Relaxed structures from a DFT study of these cases:
- a 2-atom Al cluster on bare cubic TaN(100), distorted
- a single Al adatom on bare cubic TaN(100), distorted
- a 3-atom Al cluster on bare cubic TaN(100), distorted
- a 4-atom Al cluster on bare cubic TaN(100), distorted
- a 5-atom Al cluster on bare cubic TaN(100), distorted
- a 6-atom Al cluster on bare cubic TaN(100), distorted

They can include metastable forms and reference structures, such as a clean host or a free molecule. Learned potentials proposed many of the starting structures, and made any amorphous part.

A slab (Al3N48Ta48), relaxed in PBEsol with the first 32 atoms held:
99
Lattice="12.4087 0 0 0 12.4087 0 0 0 23.4" pbc="T T F"
N 0 0 2
N 3.102 0 2
N 6.204 0 2
N 9.307 0 2
Ta 1.551 1.551 2
Ta 4.653 1.551 2
Ta 7.755 1.551 2
Ta 10.858 1.551 2
N 0 3.102 2
N 3.102 3.102 2
N 6.204 3.102 2
N 9.307 3.102 2
Ta 1.551 4.653 2
Ta 4.653 4.653 2
Ta 7.755 4.653 2
Ta 10.858 4.653 2
N 0 6.204 2
N 3.102 6.204 2
N 6.204 6.204 2
N 9.307 6.204 2
Ta 1.551 7.755 2
Ta 4.653 7.755 2
Ta 7.755 7.755 2
Ta 10.858 7.755 2
N 0 9.306 2
N 3.102 9.306 2
N 6.204 9.306 2
N 9.307 9.306 2
Ta 1.551 10.858 2
Ta 4.653 10.858 2
Ta 7.755 10.858 2
Ta 10.858 10.858 2
Ta 2.967 -0.001 4.135
Ta 6.348 0.011 4.146
N 4.662 1.4 4.113
N 10.85 1.369 4.108
N 1.566 1.704 4.125
N 7.781 1.736 4.099
Ta 3.261 3.103 4.108
N 1.554 4.489 4.122
N 7.782 4.486 4.111
N 4.659 4.827 4.123
N 10.852 4.821 4.117
Ta 9.154 6.212 4.137
N 4.661 7.59 4.122
N 10.85 7.593 4.113
N 1.55 7.926 4.118
N 7.768 7.93 4.112
Ta 3.243 9.315 4.141
N 1.558 10.688 4.13
N 7.774 10.687 4.102
N 4.662 11.02 4.111
N 10.841 11.037 4.115
Ta 9.134 0.004 4.164
Ta 6.089 3.108 4.202
Ta 9.475 3.097 4.152
Ta 12.292 3.091 4.199
Ta 0.115 6.2 4.203
Ta 2.963 6.196 4.152
Ta 6.334 6.199 4.212
Ta 6.09 9.323 4.216
Ta 9.466 9.315 4.156
Ta 12.284 9.322 4.2
Ta 0.133 12.4 4.217
N 3.154 0.027 6.241
Ta 10.89 1.55 6.19
N 3.036 3.105 6.211
Ta 7.754 4.701 6.194
Ta 10.93 4.691 6.207
Ta 1.484 7.711 6.204
Ta 7.719 7.745 6.201
Ta 10.928 7.736 6.21
Ta 4.718 7.77 6.204
Ta 10.902 10.843 6.201
Ta 1.391 1.473 6.281
Ta 7.721 1.548 6.251
Ta 4.788 1.736 6.31
Ta 4.753 4.606 6.274
Ta 1.476 4.758 6.264
Ta 4.704 10.668 6.266
Ta 7.696 10.839 6.266
Ta 1.446 10.923 6.273
N 6.122 12.399 6.27
N 9.344 3.115 6.425
N 3.114 6.22 6.387
N 3.069 9.264 6.387
N 9.325 9.3 6.44
N 9.294 12.393 6.399
N 12.382 3.115 6.507
N 6.346 3.182 6.527
N 9.313 6.222 6.461
N 6.205 6.199 6.579
N 6.254 9.23 6.585
N 0.011 9.306 6.58
N 12.296 12.389 6.613
N 12.381 6.228 6.679
Al 3.268 0.155 8.192
Al 3.04 3.085 8.187
Al 6.12 12.389 8.252

A slab (Al3N48Ta48, net moment 0.2 μB), relaxed in r2SCAN+rVV10 with the first 32 atoms held:
99
Lattice="12.4087 0 0 0 12.4087 0 0 0 23.4" pbc="T T F"
N 0 0 2
N 3.102 0 2
N 6.204 0 2
N 9.307 0 2
Ta 1.551 1.551 2
Ta 4.653 1.551 2
Ta 7.755 1.551 2
Ta 10.858 1.551 2
N 0 3.102 2
N 3.102 3.102 2
N 6.204 3.102 2
N 9.307 3.102 2
Ta 1.551 4.653 2
Ta 4.653 4.653 2
Ta 7.755 4.653 2
Ta 10.858 4.653 2
N 0 6.204 2
N 3.102 6.204 2
N 6.204 6.204 2
N 9.307 6.204 2
Ta 1.551 7.755 2
Ta 4.653 7.755 2
Ta 7.755 7.755 2
Ta 10.858 7.755 2
N 0 9.306 2
N 3.102 9.306 2
N 6.204 9.306 2
N 9.307 9.306 2
Ta 1.551 10.858 2
Ta 4.653 10.858 2
Ta 7.755 10.858 2
Ta 10.858 10.858 2
Ta 9.132 0.001 4.119
N 4.603 1.38 4.118
N 10.841 1.367 4.141
N 7.77 1.723 4.129
Ta 3.291 3.122 4.144
Ta 9.478 3.098 4.136
N 1.557 4.479 4.147
N 7.766 4.466 4.123
N 4.644 4.836 4.112
N 10.843 4.83 4.115
Ta 2.912 6.206 4.103
Ta 9.142 6.204 4.139
N 4.644 7.575 4.111
N 10.841 7.582 4.123
N 1.559 7.933 4.147
N 7.768 7.944 4.118
Ta 3.292 9.29 4.146
Ta 9.478 9.315 4.135
N 7.77 10.687 4.137
N 4.602 11.031 4.121
N 10.843 11.044 4.13
Ta 0.134 0.003 4.224
Ta 2.907 0.001 4.152
Ta 6.268 -0.001 4.232
N 1.575 1.748 4.151
Ta 6.056 3.091 4.206
Ta 12.291 3.102 4.228
Ta 0.135 6.207 4.216
Ta 6.31 6.204 4.241
Ta 6.058 9.32 4.204
Ta 12.292 9.307 4.228
N 1.575 10.664 4.154
Ta 7.639 1.447 6.241
Ta 10.927 1.548 6.217
N 3.1 3.15 6.235
Ta 10.885 4.635 6.196
Ta 7.713 4.712 6.213
N 3.136 6.204 6.214
Ta 7.712 7.692 6.21
Ta 10.886 7.769 6.2
N 3.102 9.257 6.236
Ta 10.927 10.856 6.211
Ta 7.64 10.957 6.244
Ta 1.43 1.453 6.297
Ta 4.779 1.475 6.288
Ta 4.835 4.67 6.28
Ta 1.362 4.762 6.319
Ta 1.361 7.646 6.318
Ta 4.837 7.736 6.278
Ta 4.78 10.934 6.29
Ta 1.429 10.954 6.296
N 3.095 -0.001 6.369
N 9.296 -0.001 6.415
N 9.318 3.077 6.379
N 9.318 9.33 6.378
N 6.303 3.086 6.528
N 9.298 6.204 6.453
N 6.301 9.321 6.53
N 12.397 3.107 6.56
N 12.397 9.3 6.562
N 6.286 6.202 6.699
N 12.217 6.202 6.676
N 12.32 12.407 6.746
N 6.211 0.001 6.929
Al 3.095 3.241 8.182
Al 3.094 6.204 8.167
Al 3.096 9.166 8.183

A slab (Al3N48Ta48), relaxed in RPBE with the first 32 atoms held:
99
Lattice="12.4087 0 0 0 12.4087 0 0 0 23.4" pbc="T T F"
N 0 0 2
N 3.102 0 2
N 6.204 0 2
N 9.307 0 2
Ta 1.551 1.551 2
Ta 4.653 1.551 2
Ta 7.755 1.551 2
Ta 10.858 1.551 2
N 0 3.102 2
N 3.102 3.102 2
N 6.204 3.102 2
N 9.307 3.102 2
Ta 1.551 4.653 2
Ta 4.653 4.653 2
Ta 7.755 4.653 2
Ta 10.858 4.653 2
N 0 6.204 2
N 3.102 6.204 2
N 6.204 6.204 2
N 9.307 6.204 2
Ta 1.551 7.755 2
Ta 4.653 7.755 2
Ta 7.755 7.755 2
Ta 10.858 7.755 2
N 0 9.306 2
N 3.102 9.306 2
N 6.204 9.306 2
N 9.307 9.306 2
Ta 1.551 10.858 2
Ta 4.653 10.858 2
Ta 7.755 10.858 2
Ta 10.858 10.858 2
Ta 2.952 0 4.234
Ta 9.178 0 4.214
N 4.634 1.385 4.16
N 10.849 1.405 4.156
N 1.579 1.714 4.201
N 7.772 1.708 4.168
Ta 3.266 3.106 4.178
Ta 9.463 3.101 4.182
Ta 12.317 3.101 4.238
N 1.57 4.497 4.192
N 7.762 4.488 4.163
N 4.655 4.815 4.155
N 10.85 4.802 4.154
Ta 2.946 6.204 4.168
Ta 9.18 6.204 4.234
N 4.655 7.593 4.155
N 10.85 7.606 4.154
N 1.571 7.911 4.193
N 7.762 7.921 4.163
Ta 3.266 9.303 4.178
Ta 9.463 9.307 4.182
Ta 12.317 9.307 4.238
N 1.579 10.694 4.201
N 7.772 10.701 4.168
N 4.634 11.023 4.16
N 10.849 11.004 4.156
Ta 0.097 0 4.263
Ta 6.291 0 4.285
Ta 6.079 3.089 4.252
Ta 0.104 6.204 4.252
Ta 6.307 6.204 4.293
Ta 6.078 9.32 4.251
Ta 7.691 1.474 6.323
Ta 10.946 1.464 6.314
N 3.096 3.149 6.311
Ta 7.753 4.706 6.308
Ta 10.887 4.713 6.297
N 3.124 6.204 6.321
Ta 7.753 7.702 6.308
Ta 10.887 7.695 6.296
N 3.096 9.259 6.311
Ta 7.691 10.935 6.323
Ta 10.946 10.944 6.314
Ta 1.432 1.442 6.405
Ta 4.763 1.51 6.371
N 9.332 3.077 6.445
Ta 4.828 4.661 6.365
Ta 1.366 4.757 6.407
Ta 1.366 7.651 6.407
Ta 4.828 7.747 6.365
N 9.332 9.331 6.445
Ta 4.763 10.898 6.371
Ta 1.432 10.966 6.405
N 3.103 0 6.492
N 9.302 0 6.614
N 6.309 3.092 6.627
N 12.367 3.102 6.587
N 6.309 9.316 6.627
N 12.367 9.306 6.587
N 9.3 6.204 6.679
N 6.3 6.204 6.791
N 6.219 0 6.947
N 12.267 6.204 6.945
N 12.369 0 7.049
Al 3.094 3.226 8.327
Al 3.156 6.204 8.332
Al 3.094 9.182 8.327

A slab (Al4N48Ta48), relaxed in PBEsol with the first 32 atoms held:
100
Lattice="12.4087 0 0 0 12.4087 0 0 0 23.4" pbc="T T F"
N 0 0 2
N 3.102 0 2
N 6.204 0 2
N 9.307 0 2
Ta 1.551 1.551 2
Ta 4.653 1.551 2
Ta 7.755 1.551 2
Ta 10.858 1.551 2
N 0 3.102 2
N 3.102 3.102 2
N 6.204 3.102 2
N 9.307 3.102 2
Ta 1.551 4.653 2
Ta 4.653 4.653 2
Ta 7.755 4.653 2
Ta 10.858 4.653 2
N 0 6.204 2
N 3.102 6.204 2
N 6.204 6.204 2
N 9.307 6.204 2
Ta 1.551 7.755 2
Ta 4.653 7.755 2
Ta 7.755 7.755 2
Ta 10.858 7.755 2
N 0 9.306 2
N 3.102 9.306 2
N 6.204 9.306 2
N 9.307 9.306 2
Ta 1.551 10.858 2
Ta 4.653 10.858 2
Ta 7.755 10.858 2
Ta 10.858 10.858 2
Ta 0.133 0.009 4.144
Ta 9.167 0.01 4.141
N 4.645 1.371 4.115
N 10.863 1.397 4.114
N 1.576 1.727 4.101
N 7.758 1.712 4.125
Ta 9.464 3.098 4.115
N 1.574 4.484 4.102
N 7.747 4.492 4.117
N 4.646 4.827 4.11
N 10.854 4.815 4.119
Ta 2.946 6.214 4.137
Ta 9.152 6.205 4.124
N 4.643 7.599 4.112
N 10.857 7.587 4.128
N 1.553 7.929 4.116
N 7.749 7.931 4.114
N 1.554 10.688 4.106
N 7.766 10.692 4.127
N 4.642 11.03 4.114
N 10.857 11.021 4.112
Ta 3.264 3.096 4.162
Ta 6.082 3.097 4.2
Ta 12.293 3.098 4.196
Ta 0.119 6.2 4.188
Ta 6.328 6.214 4.204
Ta 3.245 9.316 4.168
Ta 6.087 9.314 4.215
Ta 9.448 9.301 4.158
Ta 12.281 9.315 4.221
Ta 2.93 12.406 4.161
Ta 6.339 12.403 4.215
Ta 1.542 1.564 6.249
Ta 4.688 1.552 6.197
N 9.241 3.136 6.22
Ta 1.576 4.668 6.18
Ta 4.678 4.663 6.197
N 9.341 6.153 6.233
Ta 1.528 7.771 6.198
Ta 4.682 7.773 6.206
Ta 4.688 10.841 6.204
N 9.374 0.037 6.252
Ta 7.607 1.465 6.282
Ta 10.993 1.735 6.306
Ta 11.02 4.572 6.283
Ta 7.591 4.74 6.274
Ta 7.663 7.69 6.266
Ta 10.934 7.81 6.269
Ta 10.908 10.678 6.268
Ta 1.509 10.811 6.267
Ta 7.654 10.926 6.277
N 12.351 12.402 6.275
N 9.27 9.274 6.372
N 3.093 12.391 6.399
N 3.135 3.096 6.478
N 6.16 3.105 6.523
N 0.166 3.156 6.548
N 0.053 6.2 6.485
N 3.092 6.226 6.453
N 3.114 9.311 6.501
N 6.085 6.23 6.583
N 0.051 9.247 6.62
N 6.216 9.306 6.584
N 6.092 12.39 6.599
Al 9.477 0.154 8.213
Al 9.269 3.168 8.176
Al 9.363 6.092 8.212
Al 12.339 12.402 8.256

A slab (Al4N48Ta48), relaxed in PBEsol with the first 32 atoms held:
100
Lattice="12.4087 0 0 0 12.4087 0 0 0 23.4" pbc="T T F"
N 0 0 2
N 3.102 0 2
N 6.204 0 2
N 9.307 0 2
Ta 1.551 1.551 2
Ta 4.653 1.551 2
Ta 7.755 1.551 2
Ta 10.858 1.551 2
N 0 3.102 2
N 3.102 3.102 2
N 6.204 3.102 2
N 9.307 3.102 2
Ta 1.551 4.653 2
Ta 4.653 4.653 2
Ta 7.755 4.653 2
Ta 10.858 4.653 2
N 0 6.204 2
N 3.102 6.204 2
N 6.204 6.204 2
N 9.307 6.204 2
Ta 1.551 7.755 2
Ta 4.653 7.755 2
Ta 7.755 7.755 2
Ta 10.858 7.755 2
N 0 9.306 2
N 3.102 9.306 2
N 6.204 9.306 2
N 9.307 9.306 2
Ta 1.551 10.858 2
Ta 4.653 10.858 2
Ta 7.755 10.858 2
Ta 10.858 10.858 2
Ta 0.14 0 4.138
N 4.642 1.383 4.124
N 10.853 1.386 4.115
N 1.528 1.719 4.107
N 7.746 1.717 4.128
Ta 6.049 3.109 4.112
Ta 12.237 3.104 4.147
N 1.524 4.47 4.1
N 7.739 4.502 4.13
N 4.632 4.81 4.119
N 10.878 4.832 4.107
Ta 2.957 6.204 4.137
Ta 6.331 6.204 4.138
N 4.633 7.598 4.119
N 10.878 7.576 4.107
N 1.524 7.939 4.1
N 7.739 7.907 4.129
Ta 6.049 9.3 4.111
Ta 12.237 9.305 4.146
N 1.528 10.69 4.107
N 7.746 10.691 4.128
N 4.642 11.025 4.124
N 10.852 11.022 4.115
Ta 2.979 0 4.222
Ta 6.337 0 4.165
Ta 9.18 0 4.207
Ta 3.223 3.104 4.21
Ta 9.415 3.117 4.189
Ta 0.179 6.204 4.168
Ta 9.184 6.204 4.206
Ta 3.223 9.304 4.209
Ta 9.415 9.292 4.189
Ta 1.556 1.512 6.192
Ta 10.789 1.501 6.206
N 6.277 3.114 6.218
Ta 10.821 4.675 6.188
N 6.159 6.204 6.247
Ta 10.822 7.733 6.188
N 6.277 9.294 6.218
Ta 1.556 10.896 6.192
Ta 10.789 10.907 6.206
Ta 7.835 1.457 6.273
Ta 4.563 1.607 6.278
Ta 4.519 4.465 6.316
Ta 1.579 4.648 6.256
Ta 7.91 4.742 6.283
N 3.161 6.204 6.268
Ta 7.91 7.666 6.283
Ta 1.581 7.761 6.256
Ta 4.518 7.943 6.316
Ta 4.563 10.801 6.278
Ta 7.835 10.952 6.273
N 6.189 0 6.369
N 12.372 3.092 6.414
N 0.012 6.204 6.417
N 12.372 9.317 6.413
N 12.402 0 6.486
N 2.965 3.024 6.538
N 9.343 3.097 6.49
N 9.344 9.311 6.489
N 2.965 9.385 6.538
N 3.107 0 6.572
N 9.341 0 6.723
N 9.432 6.204 6.671
Al 6.286 3.156 8.201
Al 6.007 6.204 8.185
Al 6.287 9.252 8.201
Al 3.148 6.204 8.26

A slab (Al4N48Ta48), relaxed in r2SCAN+rVV10 with the first 32 atoms held:
100
Lattice="12.4087 0 0 0 12.4087 0 0 0 23.4" pbc="T T F"
N 0 0 2
N 3.102 0 2
N 6.204 0 2
N 9.307 0 2
Ta 1.551 1.551 2
Ta 4.653 1.551 2
Ta 7.755 1.551 2
Ta 10.858 1.551 2
N 0 3.102 2
N 3.102 3.102 2
N 6.204 3.102 2
N 9.307 3.102 2
Ta 1.551 4.653 2
Ta 4.653 4.653 2
Ta 7.755 4.653 2
Ta 10.858 4.653 2
N 0 6.204 2
N 3.102 6.204 2
N 6.204 6.204 2
N 9.307 6.204 2
Ta 1.551 7.755 2
Ta 4.653 7.755 2
Ta 7.755 7.755 2
Ta 10.858 7.755 2
N 0 9.306 2
N 3.102 9.306 2
N 6.204 9.306 2
N 9.307 9.306 2
Ta 1.551 10.858 2
Ta 4.653 10.858 2
Ta 7.755 10.858 2
Ta 10.858 10.858 2
Ta 0.155 0 4.141
Ta 6.352 -0.001 4.142
N 4.644 1.379 4.146
N 10.861 1.38 4.122
N 1.52 1.731 4.122
N 7.746 1.723 4.141
Ta 6.038 3.11 4.103
Ta 12.202 3.106 4.141
N 1.512 4.454 4.103
N 7.739 4.502 4.134
N 4.624 4.812 4.119
N 10.885 4.846 4.126
Ta 2.931 6.204 4.136
Ta 6.331 6.204 4.134
N 4.624 7.597 4.119
N 10.885 7.563 4.126
N 7.738 7.906 4.134
N 1.512 7.954 4.104
Ta 6.039 9.3 4.103
Ta 12.201 9.303 4.141
N 1.519 10.677 4.122
N 7.746 10.685 4.142
N 4.644 11.029 4.145
N 10.862 11.029 4.122
Ta 9.19 0 4.246
Ta 9.427 3.122 4.206
Ta 0.203 6.204 4.169
Ta 9.427 9.287 4.206
Ta 2.968 0 4.272
Ta 3.221 3.103 4.26
Ta 9.194 6.204 4.254
Ta 3.22 9.306 4.26
Ta 1.563 1.496 6.209
Ta 10.744 1.468 6.233
N 6.282 3.112 6.205
Ta 10.798 4.681 6.21
N 6.149 6.204 6.249
Ta 10.798 7.727 6.21
N 6.282 9.296 6.205
Ta 1.563 10.913 6.21
Ta 10.744 10.939 6.232
N 6.192 -0.001 6.34
Ta 7.854 1.438 6.307
Ta 4.543 1.629 6.319
Ta 1.602 4.65 6.284
Ta 7.911 4.76 6.31
N 3.174 6.204 6.265
Ta 7.91 7.648 6.31
Ta 1.603 7.76 6.285
Ta 4.544 10.779 6.318
Ta 7.855 10.969 6.308
N 12.366 3.095 6.377
Ta 4.502 4.451 6.351
N 0.012 6.205 6.404
Ta 4.502 7.957 6.351
N 12.366 9.313 6.378
N 12.395 0 6.492
N 9.334 3.096 6.509
N 9.334 9.312 6.509
N 3.12 0 6.637
N 2.929 3.014 6.605
N 2.93 9.396 6.606
N 9.444 6.204 6.769
N 9.33 -0.001 6.895
Al 6.289 3.14 8.184
Al 5.99 6.204 8.18
Al 6.289 9.268 8.184
Al 3.131 6.204 8.258

A slab (Al4N48Ta48), relaxed in RPBE with the first 32 atoms held:
100
Lattice="12.4087 0 0 0 12.4087 0 0 0 23.4" pbc="T T F"
N 0 0 2
N 3.102 0 2
N 6.204 0 2
N 9.307 0 2
Ta 1.551 1.551 2
Ta 4.653 1.551 2
Ta 7.755 1.551 2
Ta 10.858 1.551 2
N 0 3.102 2
N 3.102 3.102 2
N 6.204 3.102 2
N 9.307 3.102 2
Ta 1.551 4.653 2
Ta 4.653 4.653 2
Ta 7.755 4.653 2
Ta 10.858 4.653 2
N 0 6.204 2
N 3.102 6.204 2
N 6.204 6.204 2
N 9.307 6.204 2
Ta 1.551 7.755 2
Ta 4.653 7.755 2
Ta 7.755 7.755 2
Ta 10.858 7.755 2
N 0 9.306 2
N 3.102 9.306 2
N 6.204 9.306 2
N 9.307 9.306 2
Ta 1.551 10.858 2
Ta 4.653 10.858 2
Ta 7.755 10.858 2
Ta 10.858 10.858 2
N 1.534 4.473 4.15
N 1.534 7.936 4.149
Ta 0.132 0 4.184
Ta 6.328 0 4.199
N 4.645 1.393 4.184
N 10.862 1.4 4.169
N 1.536 1.716 4.162
N 7.753 1.703 4.186
Ta 6.067 3.104 4.154
Ta 9.413 3.115 4.249
Ta 12.242 3.104 4.185
N 7.742 4.512 4.182
N 4.638 4.797 4.165
N 10.883 4.827 4.151
Ta 0.183 6.204 4.22
Ta 2.959 6.204 4.189
Ta 6.325 6.204 4.186
N 4.639 7.611 4.165
N 10.884 7.582 4.151
N 7.742 7.897 4.182
Ta 6.067 9.305 4.154
Ta 9.413 9.293 4.248
Ta 12.242 9.305 4.185
N 1.536 10.692 4.162
N 7.753 10.706 4.186
N 4.645 11.015 4.184
N 10.862 11.008 4.169
Ta 2.987 0 4.314
Ta 9.214 0 4.288
Ta 3.218 3.101 4.304
Ta 9.208 6.204 4.271
Ta 3.218 9.307 4.304
Ta 1.559 1.503 6.298
Ta 10.772 1.468 6.326
N 6.29 3.114 6.3
Ta 10.809 4.701 6.288
N 6.15 6.204 6.336
Ta 10.809 7.707 6.288
N 6.29 9.294 6.3
Ta 1.559 10.906 6.298
Ta 10.773 10.941 6.326
Ta 7.862 1.442 6.392
Ta 4.564 1.613 6.4
Ta 4.521 4.47 6.429
Ta 1.596 4.628 6.37
Ta 7.918 4.752 6.397
N 3.156 6.204 6.366
Ta 7.918 7.656 6.397
Ta 1.597 7.78 6.37
Ta 4.521 7.938 6.429
Ta 4.564 10.795 6.4
Ta 7.862 10.966 6.392
N 6.197 0 6.451
N 12.371 3.094 6.486
N 0.028 6.204 6.51
N 12.371 9.315 6.485
N 0.002 0 6.634
N 9.354 3.098 6.603
N 9.354 9.31 6.602
N 3.116 0 6.746
N 2.961 3.014 6.709
N 2.962 9.394 6.709
N 9.441 6.204 6.924
N 9.343 0 7.021
Al 6.297 3.151 8.343
Al 6 6.204 8.327
Al 6.297 9.258 8.343
Al 3.128 6.204 8.419

A slab (Al5N48Ta48), relaxed in PBEsol with the first 32 atoms held:
101
Lattice="12.4087 0 0 0 12.4087 0 0 0 23.4" pbc="T T F"
N 0 0 2
N 3.102 0 2
N 6.204 0 2
N 9.307 0 2
Ta 1.551 1.551 2
Ta 4.653 1.551 2
Ta 7.755 1.551 2
Ta 10.858 1.551 2
N 0 3.102 2
N 3.102 3.102 2
N 6.204 3.102 2
N 9.307 3.102 2
Ta 1.551 4.653 2
Ta 4.653 4.653 2
Ta 7.755 4.653 2
Ta 10.858 4.653 2
N 0 6.204 2
N 3.102 6.204 2
N 6.204 6.204 2
N 9.307 6.204 2
Ta 1.551 7.755 2
Ta 4.653 7.755 2
Ta 7.755 7.755 2
Ta 10.858 7.755 2
N 0 9.306 2
N 3.102 9.306 2
N 6.204 9.306 2
N 9.307 9.306 2
Ta 1.551 10.858 2
Ta 4.653 10.858 2
Ta 7.755 10.858 2
Ta 10.858 10.858 2
N 4.635 1.363 4.101
N 10.835 1.391 4.116
N 1.559 1.713 4.107
N 7.788 1.72 4.102
Ta 3.262 3.105 4.138
N 1.551 4.487 4.106
N 7.731 4.483 4.091
N 4.671 4.804 4.088
N 10.877 4.835 4.114
Ta 2.967 6.185 4.14
N 4.637 7.592 4.108
N 10.841 7.583 4.114
N 1.577 7.925 4.109
N 7.779 7.928 4.098
Ta 3.252 9.309 4.148
N 1.544 10.686 4.116
N 7.752 10.687 4.116
N 4.666 11.025 4.117
N 10.859 11.018 4.116
Ta 0.118 0.003 4.192
Ta 6.336 0.015 4.219
Ta 6.052 3.084 4.15
Ta 9.449 3.122 4.155
Ta 12.289 3.102 4.186
Ta 0.14 6.218 4.211
Ta 6.342 6.211 4.163
Ta 9.16 6.201 4.184
Ta 6.082 9.288 4.205
Ta 9.459 9.307 4.161
Ta 12.284 9.29 4.186
Ta 2.958 12.405 4.168
Ta 9.155 12.4 4.162
Ta 4.707 1.527 6.249
Ta 10.904 1.528 6.202
Ta 10.873 4.683 6.193
Ta 10.888 7.781 6.205
Ta 4.705 10.832 6.199
Ta 1.479 10.899 6.208
Ta 7.739 10.867 6.207
Ta 10.91 10.885 6.214
Ta 1.481 1.451 6.259
Ta 7.711 1.474 6.26
N 3.018 3.072 6.278
N 6.298 3.11 6.317
Ta 1.394 4.731 6.269
Ta 7.895 4.731 6.257
N 3.156 6.174 6.267
N 6.14 6.151 6.296
Ta 1.484 7.705 6.266
Ta 7.724 7.743 6.265
Ta 4.716 7.897 6.267
N 9.353 3.085 6.401
Ta 4.66 4.491 6.356
N 3.082 9.34 6.391
N 3.105 12.374 6.426
N 12.371 3.101 6.476
N 9.363 6.264 6.483
N 9.322 9.322 6.455
N 9.308 12.395 6.487
N 12.322 6.236 6.586
N 0.01 9.311 6.557
N 6.257 9.357 6.553
N 6.19 12.366 6.562
N 12.375 12.392 6.654
Al 2.801 3.132 8.268
Al 6.538 3.203 8.325
Al 3.106 6.195 8.255
Al 6.228 6.152 8.289
Al 4.626 4.452 9.54

A slab (Al5N48Ta48), relaxed in PBEsol with the first 32 atoms held:
101
Lattice="12.4087 0 0 0 12.4087 0 0 0 23.4" pbc="T T F"
N 0 0 2
N 3.102 0 2
N 6.204 0 2
N 9.307 0 2
Ta 1.551 1.551 2
Ta 4.653 1.551 2
Ta 7.755 1.551 2
Ta 10.858 1.551 2
N 0 3.102 2
N 3.102 3.102 2
N 6.204 3.102 2
N 9.307 3.102 2
Ta 1.551 4.653 2
Ta 4.653 4.653 2
Ta 7.755 4.653 2
Ta 10.858 4.653 2
N 0 6.204 2
N 3.102 6.204 2
N 6.204 6.204 2
N 9.307 6.204 2
Ta 1.551 7.755 2
Ta 4.653 7.755 2
Ta 7.755 7.755 2
Ta 10.858 7.755 2
N 0 9.306 2
N 3.102 9.306 2
N 6.204 9.306 2
N 9.307 9.306 2
Ta 1.551 10.858 2
Ta 4.653 10.858 2
Ta 7.755 10.858 2
Ta 10.858 10.858 2
N 4.664 1.383 4.092
N 10.864 1.379 4.115
N 1.534 1.72 4.105
N 7.746 1.708 4.111
N 1.56 4.485 4.125
N 7.764 4.483 4.122
N 4.681 4.813 4.119
N 10.872 4.814 4.121
Ta 0.176 6.203 4.103
Ta 6.382 6.202 4.141
N 4.704 7.571 4.104
N 10.896 7.609 4.109
N 1.548 7.91 4.12
N 7.764 7.927 4.106
Ta 3.255 9.276 4.136
Ta 12.288 9.346 4.141
N 1.588 10.696 4.13
N 7.788 10.68 4.112
N 4.639 11.003 4.117
N 10.829 11.039 4.111
Ta 2.951 12.405 4.138
Ta 6.352 12.38 4.12
Ta 3.22 3.091 4.218
Ta 6.065 3.087 4.169
Ta 9.423 3.094 4.192
Ta 12.267 3.107 4.174
Ta 2.999 6.209 4.21
Ta 9.2 6.209 4.177
Ta 6.073 9.309 4.191
Ta 9.464 9.32 4.223
Ta 0.132 12.396 4.188
Ta 9.156 12.405 4.204
N 6.177 0.053 6.237
Ta 10.796 1.61 6.204
Ta 4.633 1.708 6.243
Ta 4.652 4.635 6.193
Ta 7.83 4.608 6.208
N 12.352 6.206 6.215
Ta 7.795 7.749 6.182
Ta 1.523 1.487 6.266
Ta 7.814 1.603 6.268
Ta 10.777 4.58 6.271
Ta 1.654 4.707 6.273
Ta 1.69 7.589 6.308
Ta 4.659 7.786 6.267
Ta 10.725 7.802 6.253
N 0.055 9.229 6.262
N 3.034 9.354 6.257
Ta 4.785 10.709 6.308
Ta 7.746 10.816 6.264
Ta 10.862 10.841 6.266
Ta 1.425 11.025 6.318
N 3.2 12.379 6.251
N 0.003 3.11 6.42
N 6.251 6.186 6.412
N 12.28 0.094 6.455
N 3.061 3.131 6.533
N 6.225 3.16 6.472
N 3.254 6.159 6.521
N 9.285 6.194 6.508
N 6.283 9.195 6.487
N 9.308 12.398 6.477
N 9.261 9.343 6.56
N 9.298 3.091 6.705
Al 6.157 0.042 8.213
Al 12.37 6.218 8.195
Al 0.124 9.12 8.225
Al 2.992 9.418 8.234
Al 3.279 12.315 8.218
